Relaxed structures from a DFT study of interstitial H in amorphous In-Ga-Zn oxide (In:Ga:Zn = 2:1:1)

They can include metastable forms and reference structures, such as a clean host or a free molecule. Learned potentials proposed many of the starting structures, and made any amorphous part.

A periodic cell (Ga18HIn36O99Zn18, charge +1), relaxed in r2SCAN:
172
Lattice="13.0108 0 0 0 13.0108 0 0 0 13.0108" pbc="T T T"
In 12.278 0.589 0.153
O 7.224 3.401 0.206
Zn 5.169 6.323 0.238
O 5.824 10.395 0.185
H 2.212 2.086 0.317
Zn 7.987 5.217 0.3
O 8.926 6.96 0.284
O 11.658 6.857 0.438
Zn 4.451 3.296 0.561
Zn 10.503 11.078 0.679
O 12.831 4.082 0.765
In 1.323 10.686 0.764
O 5.296 1.437 0.909
Ga 7.152 1.708 0.937
Ga 0.207 5.878 1.096
O 6.414 7.548 1.119
O 2.669 2.338 1.161
O 3.238 9.838 1.271
Zn 11.044 3.43 1.449
O 9.58 4.738 1.428
O 4.494 4.96 1.398
Zn 2.457 7.891 1.474
O 0.594 8.784 1.479
O 12.347 11.175 1.837
In 3.498 0.391 1.857
Zn 0.852 2.816 1.863
O 12.88 1.088 2.046
In 10.258 6.776 2.089
Zn 6.013 10.661 2.07
O 1.707 6.23 2.167
O 8.243 1.733 2.405
O 9.732 11.791 2.378
O 1.932 11.925 2.504
O 10.402 8.862 2.595
Zn 12.27 9.376 2.761
Ga 0.131 12.489 2.843
O 12.127 5.969 2.904
O 4.807 12.083 2.891
In 8.619 3.75 2.971
O 7.612 9.895 3.036
Zn 9.395 0.454 3.125
In 7.026 7.734 3.075
O 6.533 3.925 3.198
Ga 4.99 4.925 3.155
Ga 9.409 10.237 3.328
O 10.683 3.099 3.403
O 5.216 9.349 3.369
In 3.325 10.376 3.36
O 8.609 6.38 3.5
O 0.992 3.453 3.63
O 5.395 6.61 3.837
O 2.687 8.278 3.802
In 0.878 6.934 3.918
O 3.028 1.081 4.043
In 12.173 4.32 4.305
Ga 2.51 2.862 4.42
O 3.903 4.097 4.405
O 12.938 8.701 4.503
O 12.965 12.397 4.625
Ga 4.164 7.7 4.702
Ga 6.369 9.877 4.776
Zn 6.58 3.122 4.914
In 4.798 12.964 4.934
O 9.674 0.578 5.129
O 8.569 3.848 5.122
O 9.868 10.601 5.116
Zn 1.823 12.732 5.205
O 6.452 1.251 5.287
Ga 8.836 5.784 5.258
O 7.571 8.584 5.335
O 3.288 11.343 5.283
O 6.396 11.548 5.447
O 0.343 5.667 5.623
O 10.626 5.791 5.566
O 5.013 8.984 5.846
In 11.318 12.011 5.788
In 10.099 2.565 5.871
In 7.872 12.873 6.036
O 12.039 3.12 6.07
O 2.282 3.034 6.25
Ga 0.419 9.08 6.203
O 4.006 6.596 6.26
O 7.634 6.155 6.539
O 5.842 3.736 6.593
In 3.856 4.51 6.654
In 8.873 9.468 6.717
Ga 11.879 6.322 6.755
O 2.151 8.963 6.815
O 4.219 0.513 6.947
O 12.459 10.504 6.928
O 1.293 0.051 6.995
In 6.005 7.447 7.069
In 3.862 10.235 7.133
In 0.605 3.991 7.257
O 12.82 7.755 7.389
O 8.725 11.481 7.488
O 11.238 0.117 7.602
In 5.548 1.915 7.628
O 9.215 2.904 7.805
O 10.117 8.222 7.801
O 7.231 0.676 7.933
In 2.541 1.426 7.883
In 7.282 4.658 7.961
O 2.314 5.274 8.049
In 2.814 7.323 8.003
O 7.378 8.645 8.221
O 12.019 5.162 8.251
In 0.721 11.581 8.257
O 3.874 3.004 8.482
O 4.586 8.512 8.45
O 5.719 5.918 8.573
O 5.429 11.003 8.589
Ga 10.028 12.224 8.633
O 0.928 2.487 8.686
In 11.8 8.921 8.831
O 2.706 10.927 8.833
Zn 12.374 1.331 8.852
Zn 8.747 7.348 8.94
Zn 7.121 12.038 8.976
Ga 8.266 1.864 9.058
O 6.651 2.951 9.166
O 8.787 5.455 9.206
In 10.316 4.041 9.361
Ga 6.122 9.369 9.439
O 10.744 10.781 9.524
O 0.327 10.067 9.688
O 9.059 0.278 9.782
O 3.305 0.419 9.949
In 2.884 4.144 9.898
Ga 4.206 11.738 9.85
O 0.128 12.811 9.854
Zn 12.817 5.903 10.007
O 2.164 7.81 9.956
O 11.338 2.34 10.128
Ga 2.104 9.652 10.285
O 7.586 10.639 10.259
Zn 5.519 6.559 10.363
O 11.951 7.585 10.503
O 8.666 2.846 10.672
O 1.019 4.567 10.658
O 8.995 8.009 10.805
O 5.744 12.607 10.75
O 3.806 5.694 10.928
O 5.985 8.378 11.012
In 9.543 10.001 11.014
Zn 12.221 11.329 11.04
O 11.197 4.953 11.061
O 3.778 10.344 11.06
In 1.678 0.241 11.248
In 6.675 3.653 11.187
In 9.656 1.262 11.644
O 4.616 3.019 11.579
In 12.564 3.391 11.648
Ga 2.581 6.896 11.555
In 10.343 6.682 11.744
In 4.651 0.973 11.804
O 6.573 5.652 11.859
O 1.533 9.467 12.041
In 7.112 11.659 12.108
O 0.814 1.827 12.239
O 11.326 9.883 12.233
O 10.728 12.519 12.218
In 12.813 8.373 12.422
O 0.485 12.026 12.439
O 1.073 6.627 12.524
In 7.484 8.353 12.541
O 7.829 0.533 12.667
Ga 4.237 9.558 12.681
O 3.763 7.714 12.819
O 3.181 12.918 12.804
O 10.989 2.256 12.937
O 8.564 10.257 12.85

A periodic cell (Ga18HIn36O99Zn18, charge +1), relaxed in HSE06:
172
Lattice="13.0108 0 0 0 13.0108 0 0 0 13.0108" pbc="T T T"
In 12.278 0.613 0.135
O 7.259 3.361 0.205
O 5.779 10.452 0.206
H 2.251 2.064 0.327
Zn 7.993 5.188 0.307
Zn 5.17 6.334 0.256
O 8.939 6.925 0.264
O 11.657 6.862 0.44
Zn 4.48 3.276 0.569
Zn 10.521 11.087 0.689
O 12.825 4.088 0.752
In 1.304 10.691 0.774
O 5.308 1.404 0.928
Ga 7.157 1.672 0.934
Ga 0.2 5.881 1.094
O 6.432 7.564 1.103
O 2.685 2.326 1.17
O 3.212 9.838 1.281
Zn 11.032 3.441 1.425
O 4.528 4.945 1.403
O 9.561 4.738 1.472
Zn 2.428 7.897 1.454
O 0.576 8.795 1.467
Zn 0.859 2.816 1.84
In 3.505 0.379 1.871
O 12.35 11.178 1.859
O 12.882 1.084 2.022
In 10.25 6.773 2.093
Zn 6.015 10.667 2.086
O 1.689 6.242 2.171
O 8.244 1.7 2.402
O 9.718 11.764 2.387
O 1.93 11.924 2.511
O 10.403 8.85 2.606
Zn 12.267 9.374 2.771
Ga 0.135 12.502 2.842
O 12.118 5.966 2.899
O 4.792 12.082 2.914
In 8.625 3.695 2.977
In 7.011 7.746 3.059
O 7.612 9.878 3.061
Zn 9.385 0.423 3.15
O 6.557 3.941 3.225
Ga 5.009 4.925 3.16
Ga 9.41 10.217 3.346
O 10.695 3.087 3.386
O 5.216 9.358 3.382
In 3.327 10.376 3.369
O 8.604 6.441 3.504
O 0.999 3.442 3.615
O 5.386 6.627 3.812
O 2.688 8.285 3.816
In 0.872 6.938 3.913
O 3.037 1.083 4.048
In 12.179 4.308 4.271
Ga 2.517 2.862 4.408
O 3.907 4.1 4.394
O 12.958 8.697 4.506
O 12.955 12.433 4.622
Ga 4.165 7.703 4.703
Ga 6.365 9.884 4.793
Zn 6.588 3.12 4.936
In 4.8 12.969 4.948
O 9.659 0.583 5.15
O 8.589 3.845 5.111
O 9.893 10.596 5.127
Ga 8.826 5.791 5.239
Zn 1.822 12.724 5.213
O 6.457 1.244 5.269
O 3.295 11.34 5.295
O 7.566 8.617 5.384
O 6.403 11.561 5.441
O 0.335 5.663 5.595
O 10.609 5.812 5.558
O 5.005 8.987 5.848
In 11.334 11.999 5.794
In 10.103 2.565 5.866
O 12.03 3.137 6.038
In 7.855 12.892 6.055
O 2.287 3.053 6.236
Ga 0.424 9.068 6.211
O 4.026 6.594 6.256
O 7.592 6.134 6.496
O 5.821 3.734 6.606
In 3.85 4.518 6.622
Ga 11.883 6.308 6.727
In 8.869 9.497 6.733
O 2.151 8.935 6.828
O 4.226 0.564 6.942
O 12.5 10.516 6.918
O 1.322 0.041 7.013
In 6.02 7.467 7.062
In 3.849 10.217 7.14
In 0.596 3.985 7.218
O 12.775 7.76 7.374
O 8.717 11.501 7.489
O 11.256 0.081 7.604
In 5.537 1.942 7.668
O 9.255 2.872 7.801
O 10.103 8.287 7.833
O 7.211 0.692 7.947
In 2.542 1.439 7.875
In 7.254 4.689 7.96
O 2.313 5.29 8.012
In 2.849 7.322 8.008
O 12.025 5.152 8.22
O 7.375 8.643 8.23
In 0.727 11.585 8.269
O 4.589 8.518 8.442
O 3.853 3.012 8.502
O 0.928 2.501 8.647
O 5.727 5.956 8.572
O 5.417 10.996 8.602
Ga 10.028 12.22 8.636
In 11.801 8.925 8.839
O 2.702 10.911 8.835
Zn 12.385 1.329 8.861
Zn 8.757 7.357 8.944
Ga 8.277 1.87 9.047
Zn 7.104 12.044 8.983
O 8.805 5.451 9.141
O 6.673 2.983 9.157
In 10.315 4.04 9.34
Ga 6.126 9.365 9.44
O 10.739 10.786 9.541
O 0.323 10.066 9.68
O 9.072 0.29 9.773
In 2.83 4.183 9.844
Ga 4.195 11.725 9.861
O 0.145 12.81 9.861
O 3.295 0.399 9.968
Zn 12.789 5.901 9.973
O 2.179 7.811 9.954
O 11.351 2.367 10.108
Ga 2.096 9.646 10.289
O 7.593 10.643 10.256
Zn 5.516 6.541 10.378
O 11.959 7.592 10.507
O 0.996 4.579 10.648
O 8.662 2.827 10.671
O 9.022 8.003 10.81
O 5.732 12.589 10.766
O 3.782 5.678 10.912
O 11.181 4.96 11.039
O 6.012 8.367 11.006
In 9.542 9.996 11.016
Zn 12.226 11.328 11.049
O 3.765 10.335 11.07
In 6.688 3.624 11.201
In 1.678 0.246 11.264
O 4.682 2.971 11.609
In 12.552 3.398 11.631
Ga 2.583 6.896 11.553
In 9.635 1.247 11.65
In 10.365 6.685 11.747
In 4.654 0.944 11.825
O 6.568 5.619 11.865
O 1.508 9.487 12.04
In 7.099 11.629 12.104
O 0.801 1.837 12.222
O 11.319 9.885 12.235
O 10.731 12.533 12.237
In 12.811 8.378 12.425
O 1.085 6.649 12.54
In 7.509 8.311 12.515
O 0.484 12.041 12.454
O 7.829 0.495 12.666
Ga 4.221 9.575 12.7
O 3.764 7.722 12.81
O 8.533 10.216 12.827
O 3.168 12.939 12.822
O 10.978 2.262 12.91

A periodic cell (Ga18HIn36O99Zn18, charge +1), relaxed in r2SCAN:
172
Lattice="13.0108 0 0 0 13.0108 0 0 0 13.0108" pbc="T T T"
O 5.973 10.337 0.138
In 12.247 0.583 0.162
O 7.307 3.402 0.192
Zn 5.224 6.297 0.227
Zn 8.037 5.196 0.283
O 8.931 6.954 0.305
O 11.676 6.854 0.442
Zn 4.28 3.243 0.639
H 3.662 11.187 0.647
In 1.304 10.667 0.727
Zn 10.506 11.064 0.672
O 12.813 4.04 0.77
O 5.365 1.375 0.888
Ga 7.18 1.712 0.929
O 3.475 10.266 0.944
O 6.4 7.59 1.097
Ga 0.152 5.806 1.168
Zn 2.365 7.62 1.304
O 4.5 4.982 1.362
Zn 11.05 3.375 1.49
O 9.613 4.734 1.457
O 0.735 8.777 1.524
Zn 1.016 2.712 1.648
O 2.914 2.433 1.769
O 12.347 11.112 1.813
In 3.508 0.468 1.958
O 12.904 1.028 2.04
Zn 5.998 10.669 2.038
In 10.249 6.769 2.111
O 1.675 6.091 2.247
O 8.238 1.722 2.422
O 9.755 11.784 2.397
O 1.928 11.828 2.512
O 10.427 8.855 2.596
Zn 12.308 9.349 2.759
Ga 0.127 12.43 2.835
O 12.102 5.96 2.913
O 4.789 12.069 2.911
In 8.599 3.742 2.965
O 7.614 9.876 3.04
Zn 9.405 0.452 3.134
Ga 4.965 4.916 3.12
In 7.001 7.73 3.062
O 6.516 3.926 3.19
O 5.192 9.373 3.326
Ga 9.42 10.225 3.335
O 10.647 3.052 3.43
In 3.303 10.38 3.383
O 0.921 3.348 3.52
O 8.584 6.397 3.5
O 2.697 8.288 3.729
O 5.374 6.61 3.812
In 0.878 6.932 3.935
O 2.997 0.992 4.188
Ga 2.501 2.834 4.242
In 12.21 4.245 4.255
O 3.878 4.098 4.368
O 12.942 8.689 4.511
O 12.946 12.321 4.616
Ga 4.139 7.688 4.684
Ga 6.347 9.885 4.755
Zn 6.546 3.131 4.911
In 4.764 12.943 4.994
O 9.655 0.571 5.146
O 8.536 3.852 5.115
O 9.864 10.581 5.128
Zn 1.778 12.739 5.229
O 6.401 1.265 5.332
Ga 8.812 5.782 5.254
O 3.257 11.323 5.319
O 7.529 8.597 5.374
O 6.388 11.548 5.449
O 0.328 5.639 5.6
O 10.598 5.792 5.55
In 10.075 2.579 5.849
O 4.978 8.987 5.813
In 11.302 12.006 5.8
In 7.846 12.89 6.047
O 12.02 3.102 6.056
O 2.247 3.02 6.15
O 3.991 6.588 6.241
Ga 0.406 9.074 6.216
O 7.613 6.159 6.534
O 5.809 3.755 6.59
In 3.8 4.487 6.571
Ga 11.866 6.292 6.724
In 8.845 9.488 6.734
O 2.139 8.926 6.81
O 12.455 10.496 6.948
O 1.221 0.09 7.006
O 4.215 0.464 7.033
In 6.003 7.473 7.044
In 3.836 10.229 7.132
In 0.598 3.972 7.194
O 12.777 7.737 7.374
O 8.713 11.499 7.495
O 11.257 0.111 7.616
In 5.527 1.927 7.628
In 2.52 1.451 7.827
O 9.192 2.898 7.794
O 7.206 0.682 7.947
O 10.077 8.268 7.852
In 7.245 4.675 7.967
O 2.281 5.269 8.013
In 2.821 7.302 8
O 11.998 5.132 8.221
O 7.345 8.647 8.26
In 0.7 11.61 8.277
O 3.843 3.017 8.446
O 4.568 8.526 8.444
O 5.73 5.982 8.581
O 5.423 11.013 8.588
Ga 10.023 12.242 8.633
O 0.954 2.544 8.707
In 11.8 8.933 8.82
O 2.688 10.951 8.813
Zn 12.403 1.347 8.872
Zn 8.718 7.353 8.956
Zn 7.114 12.041 8.99
Ga 8.234 1.873 9.055
O 6.617 2.969 9.174
O 8.774 5.465 9.192
In 10.279 4.03 9.352
Ga 6.081 9.387 9.445
O 10.757 10.803 9.518
O 0.325 10.07 9.684
O 9.039 0.28 9.78
In 2.807 4.127 9.85
Ga 4.193 11.777 9.826
Zn 12.759 5.882 9.932
O 0.162 12.846 9.886
O 3.301 0.437 10.015
O 2.161 7.806 9.956
O 11.335 2.349 10.128
Ga 2.098 9.659 10.276
O 7.586 10.62 10.268
Zn 5.514 6.547 10.375
O 11.946 7.573 10.498
O 8.65 2.854 10.653
O 1.006 4.654 10.711
O 8.952 8.017 10.842
O 5.75 12.607 10.765
O 3.792 5.67 10.881
O 11.166 4.955 11.048
In 9.575 10.001 10.994
O 3.785 10.345 11.002
Zn 12.237 11.349 11.042
O 5.87 8.446 11.105
In 6.627 3.63 11.217
In 1.693 0.312 11.331
Ga 2.56 6.84 11.52
In 9.67 1.276 11.617
O 4.589 3.005 11.647
In 12.54 3.41 11.659
In 10.336 6.686 11.749
O 6.578 5.657 11.837
In 4.66 0.951 11.867
O 1.511 9.449 12.025
In 7.181 11.7 12.093
O 11.359 9.862 12.217
O 10.734 12.505 12.192
O 0.762 1.86 12.303
In 12.821 8.341 12.408
Ga 4.503 9.391 12.419
O 0.492 12.042 12.443
In 7.538 8.418 12.592
O 7.89 0.549 12.663
O 1.167 6.657 12.674
O 8.654 10.295 12.849
O 10.955 2.25 12.949
O 3.742 7.707 12.851
O 3.2 12.884 12.907

A periodic cell (Ga18HIn36O99Zn18, charge +1), relaxed in HSE06:
172
Lattice="13.0108 0 0 0 13.0108 0 0 0 13.0108" pbc="T T T"
In 12.25 0.598 0.144
O 7.342 3.365 0.203
Zn 5.221 6.292 0.236
O 5.958 10.357 0.158
Zn 8.038 5.174 0.295
O 8.937 6.929 0.294
O 11.674 6.869 0.442
Zn 4.322 3.205 0.68
O 12.811 4.049 0.746
In 1.304 10.675 0.728
Zn 10.505 11.064 0.676
H 3.659 11.163 0.67
O 5.383 1.328 0.931
Ga 7.191 1.679 0.938
O 3.463 10.244 0.953
O 6.405 7.6 1.074
Ga 0.14 5.812 1.158
Zn 2.336 7.63 1.258
O 4.541 4.958 1.374
Zn 11.039 3.39 1.459
O 9.594 4.739 1.495
O 0.724 8.789 1.502
Zn 1.022 2.709 1.625
O 2.931 2.423 1.834
O 12.349 11.115 1.814
In 3.515 0.449 1.987
O 12.926 1.015 2.009
In 10.238 6.769 2.12
Zn 5.996 10.664 2.059
O 1.653 6.119 2.234
O 8.245 1.691 2.427
O 9.741 11.753 2.412
O 1.925 11.803 2.534
O 10.43 8.842 2.61
Zn 12.307 9.352 2.756
Ga 0.129 12.429 2.826
O 12.092 5.956 2.899
O 4.777 12.053 2.938
In 8.614 3.691 2.974
In 6.981 7.743 3.035
Ga 5.003 4.92 3.127
O 7.617 9.853 3.075
Zn 9.394 0.416 3.165
O 6.55 3.938 3.223
O 5.199 9.371 3.35
O 10.664 3.041 3.401
Ga 9.425 10.203 3.362
In 3.308 10.374 3.409
O 0.928 3.358 3.492
O 8.569 6.456 3.497
O 5.372 6.628 3.792
O 2.699 8.3 3.758
In 0.87 6.943 3.921
O 3.008 0.985 4.2
Ga 2.527 2.834 4.164
In 12.215 4.235 4.212
O 3.893 4.101 4.347
O 12.968 8.698 4.507
O 12.928 12.352 4.603
Ga 4.148 7.695 4.688
Ga 6.354 9.886 4.781
Zn 6.564 3.122 4.94
In 4.772 12.945 5.011
O 8.564 3.853 5.108
O 9.891 10.577 5.147
O 9.639 0.575 5.171
Ga 8.786 5.797 5.234
Zn 1.776 12.712 5.214
O 6.414 1.25 5.31
O 3.271 11.318 5.34
O 7.533 8.632 5.444
O 10.561 5.862 5.538
O 6.395 11.557 5.452
O 0.3 5.652 5.565
O 4.975 8.99 5.824
In 11.321 11.997 5.812
In 10.076 2.573 5.853
O 12.002 3.137 6.016
O 2.238 3.059 6.094
In 7.83 12.907 6.074
O 4.01 6.589 6.235
Ga 0.415 9.072 6.219
In 3.796 4.499 6.521
O 7.544 6.126 6.483
O 5.782 3.737 6.608
Ga 11.845 6.305 6.696
O 2.14 8.915 6.828
In 8.852 9.519 6.764
O 12.499 10.514 6.945
O 1.235 0.075 6.997
O 4.209 0.518 7.021
In 6.022 7.5 7.045
In 0.576 4.005 7.133
In 3.83 10.218 7.148
O 12.738 7.753 7.356
O 8.708 11.52 7.505
O 11.268 0.092 7.618
In 2.489 1.517 7.697
In 5.502 1.947 7.688
O 9.226 2.861 7.795
O 10.071 8.327 7.894
O 7.178 0.697 7.968
In 7.202 4.702 7.968
O 2.27 5.292 7.956
In 2.855 7.305 7.995
O 11.983 5.141 8.185
O 7.345 8.642 8.285
In 0.723 11.623 8.291
O 3.803 3.022 8.447
O 4.572 8.537 8.441
O 0.944 2.577 8.628
O 5.73 6.022 8.582
O 5.421 11.011 8.613
Ga 10.027 12.246 8.639
In 11.813 8.947 8.825
O 2.694 10.946 8.825
Zn 12.418 1.357 8.877
Ga 8.238 1.879 9.049
Zn 8.731 7.357 8.967
Zn 7.107 12.05 9.02
O 8.78 5.456 9.121
O 6.627 3 9.177
In 10.27 4.03 9.333
Ga 6.086 9.383 9.456
O 10.758 10.814 9.534
O 0.329 10.078 9.679
O 9.046 0.289 9.775
In 2.721 4.157 9.767
Zn 12.715 5.885 9.901
O 2.176 7.807 9.944
Ga 4.196 11.761 9.857
O 0.185 12.859 9.888
O 3.331 0.406 10.101
O 11.343 2.377 10.108
Ga 2.1 9.653 10.278
O 7.602 10.616 10.279
Zn 5.499 6.518 10.391
O 11.946 7.586 10.5
O 8.643 2.835 10.655
O 0.961 4.654 10.68
O 3.75 5.636 10.842
O 5.764 12.58 10.802
O 8.971 8.007 10.853
O 11.135 4.964 11.03
In 9.58 9.989 10.99
O 3.788 10.321 11.012
Zn 12.243 11.353 11.046
O 5.884 8.441 11.114
In 6.636 3.594 11.242
In 1.701 0.317 11.349
Ga 2.555 6.83 11.501
In 9.653 1.264 11.623
In 12.518 3.416 11.643
O 4.665 2.94 11.714
O 6.565 5.619 11.842
In 10.354 6.694 11.76
In 4.666 0.903 11.91
O 1.495 9.464 12.02
In 7.189 11.67 12.105
O 11.356 9.865 12.212
O 10.739 12.518 12.207
O 0.751 1.871 12.281
In 12.82 8.352 12.403
Ga 4.516 9.381 12.428
O 0.497 12.052 12.449
In 7.557 8.389 12.575
O 7.9 0.513 12.676
O 1.163 6.665 12.656
O 3.742 7.693 12.826
O 8.646 10.258 12.836
O 10.952 2.253 12.922
O 3.187 12.888 12.96

A periodic cell (Ga18HIn36O99Zn18, charge +1), relaxed in r2SCAN:
172
Lattice="13.0108 0 0 0 13.0108 0 0 0 13.0108" pbc="T T T"
In 12.218 0.519 0.219
O 7.297 3.385 0.171
Zn 5.167 6.305 0.222
O 5.823 10.392 0.181
Zn 8.014 5.2 0.28
O 8.926 6.951 0.279
O 11.664 6.854 0.432
Zn 4.21 3.273 0.558
Zn 10.443 11.035 0.674
O 12.868 4.062 0.758
In 1.32 10.696 0.77
O 5.289 1.431 0.863
Ga 7.13 1.713 0.924
Ga 0.212 5.873 1.085
O 6.404 7.54 1.107
O 2.636 2.269 1.15
O 3.23 9.838 1.27
O 9.615 4.724 1.422
O 4.49 4.942 1.371
Zn 11.085 3.414 1.467
Zn 2.462 7.9 1.482
O 0.585 8.799 1.471
In 3.453 0.428 1.824
O 12.331 11.207 1.831
Zn 0.952 2.826 1.886
O 12.89 1.103 2.048
In 10.261 6.771 2.083
Zn 5.99 10.681 2.066
O 1.705 6.237 2.158
O 8.228 1.729 2.395
O 9.708 11.783 2.374
O 1.917 11.927 2.501
O 10.397 8.87 2.569
Zn 12.262 9.393 2.752
O 12.128 5.959 2.896
O 4.774 12.107 2.87
Ga 0.131 12.501 2.86
In 8.625 3.742 2.954
O 7.598 9.887 3.026
Zn 9.359 0.44 3.126
Ga 4.984 4.911 3.128
In 7.014 7.728 3.06
O 6.544 3.938 3.187
Ga 9.394 10.228 3.327
O 10.687 3.086 3.407
O 5.2 9.361 3.359
In 3.315 10.393 3.358
O 8.61 6.385 3.49
O 0.991 3.468 3.653
O 5.378 6.607 3.812
O 2.676 8.282 3.794
In 0.87 6.934 3.912
O 2.997 1.069 4.09
In 12.171 4.319 4.311
Ga 2.515 2.862 4.425
O 3.92 4.083 4.399
O 12.928 8.705 4.491
O 12.957 12.402 4.637
Ga 4.153 7.695 4.689
Ga 6.358 9.875 4.765
Zn 6.573 3.129 4.902
In 4.783 12.973 4.921
O 9.664 0.57 5.128
O 8.57 3.844 5.109
O 9.864 10.59 5.11
Ga 8.832 5.779 5.247
Zn 1.818 12.754 5.219
O 6.441 1.257 5.283
O 7.561 8.585 5.331
O 3.277 11.344 5.286
O 6.386 11.552 5.425
O 0.34 5.672 5.623
O 10.622 5.79 5.562
O 5.003 8.98 5.833
In 11.303 12.008 5.786
In 10.098 2.562 5.862
In 7.855 12.874 6.032
O 12.034 3.124 6.08
Ga 0.41 9.078 6.194
O 2.285 3.046 6.256
O 3.996 6.593 6.25
O 7.627 6.152 6.526
O 5.847 3.735 6.59
In 3.859 4.51 6.661
In 8.863 9.468 6.712
Ga 11.876 6.317 6.754
O 2.14 8.962 6.815
O 4.219 0.508 6.949
O 12.448 10.501 6.922
O 1.28 0.06 7.008
In 6 7.449 7.054
In 3.852 10.234 7.122
In 0.611 3.994 7.261
O 12.81 7.756 7.382
O 8.724 11.485 7.479
O 11.246 0.112 7.606
In 5.546 1.915 7.622
O 9.223 2.896 7.802
O 10.108 8.23 7.801
O 7.229 0.678 7.931
In 2.545 1.428 7.883
In 7.277 4.66 7.958
In 2.809 7.319 7.998
O 2.314 5.272 8.066
O 7.371 8.644 8.214
In 0.707 11.579 8.25
O 12.023 5.162 8.255
O 4.577 8.514 8.438
O 3.878 3.007 8.477
O 5.71 5.92 8.559
O 5.43 11.001 8.576
Ga 10.022 12.228 8.628
O 0.932 2.488 8.688
Zn 12.383 1.332 8.843
In 11.796 8.918 8.826
O 2.698 10.931 8.83
Zn 8.739 7.347 8.932
Zn 7.115 12.046 8.978
Ga 8.263 1.867 9.056
O 6.648 2.951 9.171
O 8.791 5.456 9.185
In 10.314 4.037 9.355
Ga 6.111 9.365 9.43
O 10.738 10.785 9.522
O 0.319 10.068 9.682
O 9.06 0.282 9.78
Ga 4.219 11.738 9.839
O 3.306 0.415 9.928
In 2.898 4.125 9.921
O 0.127 12.808 9.867
Zn 12.829 5.899 10.007
O 2.156 7.811 9.953
O 11.364 2.343 10.141
Ga 2.105 9.651 10.271
O 7.576 10.643 10.256
Zn 5.524 6.553 10.354
O 11.958 7.584 10.499
O 8.676 2.851 10.661
O 1.016 4.545 10.674
O 5.741 12.622 10.743
O 8.988 8.006 10.799
O 3.808 5.699 10.927
O 5.99 8.369 10.998
In 9.525 9.999 10.998
O 3.791 10.329 11.039
Zn 12.196 11.319 11.033
O 11.184 4.96 11.055
In 1.711 0.114 11.231
In 6.641 3.639 11.197
In 9.647 1.27 11.645
O 4.558 3.027 11.557
Ga 2.589 6.904 11.553
In 12.536 3.413 11.658
In 10.346 6.695 11.739
In 4.627 0.976 11.812
O 6.574 5.643 11.848
O 1.523 9.504 12.029
In 7.101 11.666 12.107
O 0.904 1.817 12.196
O 11.31 9.875 12.225
O 10.692 12.508 12.223
In 12.818 8.38 12.418
O 1.073 6.633 12.511
In 7.476 8.345 12.536
O 0.447 12.037 12.452
O 7.836 0.529 12.668
Ga 4.229 9.569 12.678
O 3.762 7.722 12.815
O 8.557 10.251 12.843
O 3.191 12.818 12.765
H 1.614 2.039 12.886
O 11.044 2.24 12.925
